Relaxed point defects in Ta3Al5Ru8 (I4/mmm)

Each is one defect in a periodic cell, named by the atoms that it adds and removes. Nearby atoms may have rearranged, and its site needn't be the most stable one. Unless it was free, the lattice is the bulk crystal's, which may come from another functional.

One Ta vacancy (Al25Ru40Ta14), relaxed in r2SCAN:
79
Lattice="9.1461 3.0487 -6.1143 -3.0487 9.1461 -6.1143 -3.0487 9.1461 6.1143" pbc="T T T"
Ta 6.097 9.172 -9.138
Ta 3.075 12.196 -9.138
Ru 4.558 7.633 -7.626
Ru 1.531 10.643 -7.632
Ru 4.566 10.664 -7.572
Ru 1.536 13.734 -7.626
Ru 4.567 13.726 -7.572
Ru 4.546 16.761 -7.632
Al 3.049 6.097 -6.114
Ta 6.105 6.095 -6.114
Al -0.001 9.139 -6.114
Al 3.034 9.124 -6.114
Al 6.102 9.134 -6.114
Ta -0.002 12.187 -6.114
Al 3.036 12.19 -6.114
Al 3.027 15.258 -6.114
Al 3.042 18.293 -6.114
Ru 4.566 10.664 -4.657
Ru 4.567 13.726 -4.657
Ru 7.652 4.547 -4.597
Ru 4.567 4.553 -4.59
Ru -1.554 7.648 -4.597
Ru 1.53 7.642 -4.59
Ru 4.558 7.633 -4.603
Ru -1.551 10.641 -4.597
Ru 1.531 10.643 -4.597
Ru -1.545 13.725 -4.59
Ru 1.536 13.734 -4.603
Ru 1.545 16.762 -4.59
Ru 4.546 16.761 -4.597
Ru 1.551 19.846 -4.597
Al -0.018 6.112 -3.075
Ta 3.049 6.097 -3.057
Al 6.115 6.082 -3.075
Ta 6.097 9.172 -3.091
Al -0.015 12.177 -3.075
Ta 3.075 12.196 -3.091
Ta 0 15.244 -3.057
Al 0.015 18.31 -3.075
Al 3.034 3.031 -3.039
Ta -0.026 9.145 -3.024
Al 3.064 9.164 -3.039
Ta -3.048 12.169 -3.024
Al 3.067 15.229 -3.039
Al -3.067 15.259 -3.039
Al -3.049 9.146 -2.938
Ru 1.498 1.495 -1.517
Ru -1.497 4.58 -1.517
Ru 1.504 4.579 -1.525
Ru -1.518 7.615 -1.457
Ru 1.513 7.607 -1.511
Ru 4.594 7.616 -1.525
Ru -1.518 10.677 -1.457
Ru 1.518 10.698 -1.517
Ru 4.599 10.7 -1.517
Ru -1.51 13.708 -1.511
Ru 1.518 13.699 -1.525
Ru 4.603 13.693 -1.517
Ru -4.603 16.794 -1.517
Ru -1.518 16.788 -1.525
Al 0 0 0
Al 0.007 3.048 0
Al 0.022 6.083 0
Al 3.049 6.097 0
Al 0.012 9.151 0
Ta 3.051 9.154 0
Al -3.054 12.207 0
Al 0.014 12.217 0
Al 3.049 12.202 0
Ta -3.056 15.246 0
Ru -1.497 4.58 1.517
Ru -1.518 7.615 1.457
Ru 1.513 7.607 1.511
Ru -1.518 10.677 1.457
Ru 1.518 10.698 1.517
Ru -1.51 13.708 1.511
Al -3.049 9.146 2.938
Ta -0.026 9.145 3.024
Ta -3.048 12.169 3.024
